Relaxed surfaces of Y2Cu5Al5 (Pmmm)

Miller indices refer to the conventional cell with roughly a = 4.1 Å, b = 5.3 Å, c = 9.0 Å. A slab's termination, or an adsorbate's site, needn't be the most stable one. Unless it was free, the lattice is the bulk crystal's, which may come from another functional.

A (001) slab with O added as an adsorbate (Al10Cu10OY4), relaxed in RPBE with the first 12 atoms held:
25
Lattice="4.1369 5.3538 0 -4.1369 5.3538 0 0 0 22.9025" pbc="T T F"
Cu 0 2.677 6.656
Cu 0 8.031 6.656
Al -2.068 4.007 7.243
Al 2.068 4.007 7.243
Al -2.068 6.7 7.243
Al 2.068 6.7 7.243
Cu 0 0 7.74
Cu 0 5.354 7.74
Y 0 2.677 9.438
Cu -2.068 5.354 9.438
Cu 2.068 5.354 9.438
Y 0 8.031 9.438
Cu -0.004 5.336 10.976
Cu 0.004 10.69 10.976
Al -2.068 4.007 11.613
Al 2.068 6.721 11.571
Al 2.068 4.025 11.683
Al -2.068 6.693 11.666
Cu -0.024 2.717 12.515
Cu 0.024 8.071 12.515
Y 0.234 5.447 13.99
Y 3.903 5.447 13.99
Al -2.068 7.93 14.075
Al -2.068 2.747 14.163
O 2.068 6.372 14.864

A (001) slab with NH2 added as an adsorbate (Al10Cu10H2NY4), relaxed in RPBE with the first 12 atoms held:
27
Lattice="4.1369 5.3538 0 -4.1369 5.3538 0 0 0 22.9025" pbc="T T F"
Cu 0 2.677 6.656
Cu 0 8.031 6.656
Al -2.068 4.007 7.243
Al 2.068 4.007 7.243
Al -2.068 6.7 7.243
Al 2.068 6.7 7.243
Cu 0 0 7.74
Cu 0 5.354 7.74
Y 0 2.677 9.438
Cu -2.068 5.354 9.438
Cu 2.068 5.354 9.438
Y 0 8.031 9.438
Cu 0.017 5.354 10.932
Cu 4.121 5.354 10.935
Al -2.067 4.011 11.564
Al -2.068 6.695 11.566
Al 2.067 4.012 11.71
Al 2.067 6.694 11.711
Cu 0 2.675 12.525
Cu 0 8.033 12.524
Al -2.071 2.982 14.02
Y 0.181 5.355 13.987
Y 3.951 5.354 13.991
Al -2.067 7.728 14.021
N 2.066 5.356 15.511
H 2.062 4.538 16.136
H 2.065 6.175 16.134

A (001) slab with NH2 added as an adsorbate (Al10Cu10H2NY4), relaxed in RPBE with the first 12 atoms held:
27
Lattice="4.1369 5.3538 0 -4.1369 5.3538 0 0 0 22.9025" pbc="T T F"
Cu 0 2.677 6.656
Cu 0 8.031 6.656
Al -2.068 4.007 7.243
Al 2.068 4.007 7.243
Al -2.068 6.7 7.243
Al 2.068 6.7 7.243
Cu 0 0 7.74
Cu 0 5.354 7.74
Y 0 2.677 9.438
Cu -2.068 5.354 9.438
Cu 2.068 5.354 9.438
Y 0 8.031 9.438
Cu -0.015 5.364 10.925
Cu 0.003 10.692 10.877
Al 2.048 4.008 11.584
Al -2.059 4.017 11.688
Al -2.092 6.689 11.707
Al 2.065 6.684 11.663
Cu -0.017 8.028 12.444
Cu 0.017 2.676 12.568
Y 4.008 5.313 13.759
Y -0.018 5.413 13.935
Al 2.122 2.751 14.143
Al 2.039 7.995 14.096
N -1.406 6.74 15.484
H -2.117 6.26 16.044
H -0.819 7.221 16.176

A (001) slab with NH2 added as an adsorbate (Al10Cu10H2NY4), relaxed in RPBE with the first 12 atoms held:
27
Lattice="4.1369 5.3538 0 -4.1369 5.3538 0 0 0 22.9025" pbc="T T F"
Cu 0 2.677 6.656
Cu 0 8.031 6.656
Al -2.068 4.007 7.243
Al 2.068 4.007 7.243
Al -2.068 6.7 7.243
Al 2.068 6.7 7.243
Cu 0 0 7.74
Cu 0 5.354 7.74
Y 0 2.677 9.438
Cu -2.068 5.354 9.438
Cu 2.068 5.354 9.438
Y 0 8.031 9.438
Cu -0.001 5.356 10.877
Cu 4.136 5.352 10.877
Al 2.066 4.037 11.648
Al -2.071 6.671 11.648
Al -2.068 4.001 11.654
Al 2.069 6.706 11.654
Cu 0.007 2.677 12.517
Cu -0.009 8.031 12.503
Y 4.132 5.35 13.764
Y -0.005 5.358 13.764
Al -2.066 8.031 13.999
Al 2.063 8.031 14.126
N -1.999 8.031 15.851
H -1.143 8.031 16.402
H 1.328 2.677 16.47
